Relaxed structures: R-3m CdCN2(01-12) on Pnma YF3(010)

3 cells of CdCN2(01-12) on 2 of YF3(010), with [20-2-1] along [100]; the film is strained by +2.2% and −3.2% in the plane and +1.3% along its normal. The learned potential PET-MAD placed the film on the substrate, for up to three pairs of terminations. DFT then relaxed up to 6 Å on each side of the interface, with the rest of the substrate held and the rest of the film rigid, and the same atoms of each slab alone.

The strained slab of R-3m CdCN2(01-12) alone (21 C, 21 Cd and 42 N atoms), relaxed in r2SCAN+rVV10:
84
Lattice="0 6.3697 0 -8.6792 0 0 0 0 32" pbc="T T F"
N -4.708 0.979 7.051
N -7.601 3.102 7.051
N -1.815 5.225 7.051
Cd -6.937 0.952 7.546
C -4.088 1.942 7.465
Cd -1.151 3.075 7.546
C -6.981 4.065 7.465
Cd -4.044 5.199 7.546
C -1.195 6.189 7.465
N -0.565 0.802 7.886
N -3.458 2.926 7.886
N -6.351 5.049 7.886
N -6.783 1.128 9.857
N -0.996 3.251 9.857
N -3.89 5.374 9.857
Cd -0.411 1.022 10.287
C -6.193 2.088 10.339
Cd -3.304 3.146 10.287
C -0.407 4.212 10.339
Cd -6.197 5.269 10.287
C -3.3 6.335 10.339
N -2.709 0.929 10.815
N -5.603 3.052 10.815
N -8.496 5.176 10.815
N -0.166 1.321 12.627
N -3.059 3.445 12.627
N -5.952 5.568 12.627
C -5.385 0.157 13.145
Cd -2.49 1.22 13.144
C -8.278 2.28 13.145
Cd -5.384 3.343 13.144
C -2.492 4.403 13.145
Cd -8.277 5.466 13.144
N -4.815 1.115 13.661
N -7.708 3.238 13.661
N -1.922 5.361 13.661
N -2.262 1.43 15.485
N -5.155 3.553 15.485
N -8.048 5.676 15.485
C -7.481 0.265 16.002
Cd -4.586 1.328 16.001
C -1.694 2.389 16.002
Cd -7.48 3.451 16.001
C -4.588 4.512 16.002
Cd -1.693 5.574 16.001
N -6.911 1.223 16.519
N -1.125 3.346 16.519
N -4.018 5.469 16.519
N -4.358 1.538 18.343
N -7.251 3.661 18.343
N -1.465 5.785 18.343
C -0.897 0.374 18.86
Cd -6.683 1.436 18.859
C -3.791 2.497 18.86
Cd -0.896 3.559 18.859
C -6.684 4.62 18.86
Cd -3.789 5.683 18.859
N -0.328 1.331 19.376
N -3.221 3.454 19.376
N -6.114 5.578 19.376
N -6.469 1.726 21.19
N -0.683 3.849 21.19
N -3.576 5.973 21.19
C -2.981 0.568 21.655
Cd -0.082 1.635 21.721
C -5.874 2.691 21.655
Cd -2.975 3.758 21.721
C -0.088 4.814 21.655
Cd -5.869 5.881 21.721
N -2.386 1.529 22.123
N -5.279 3.652 22.123
N -8.172 5.776 22.123
N -8.62 1.837 24.136
N -2.834 3.96 24.136
N -5.727 6.083 24.136
C -5.093 0.7 24.54
Cd -2.244 1.693 24.455
C -7.987 2.823 24.54
Cd -5.137 3.817 24.455
C -2.2 4.947 24.54
Cd -8.03 5.94 24.455
N -4.469 1.668 24.928
N -7.362 3.791 24.928
N -1.576 5.915 24.928
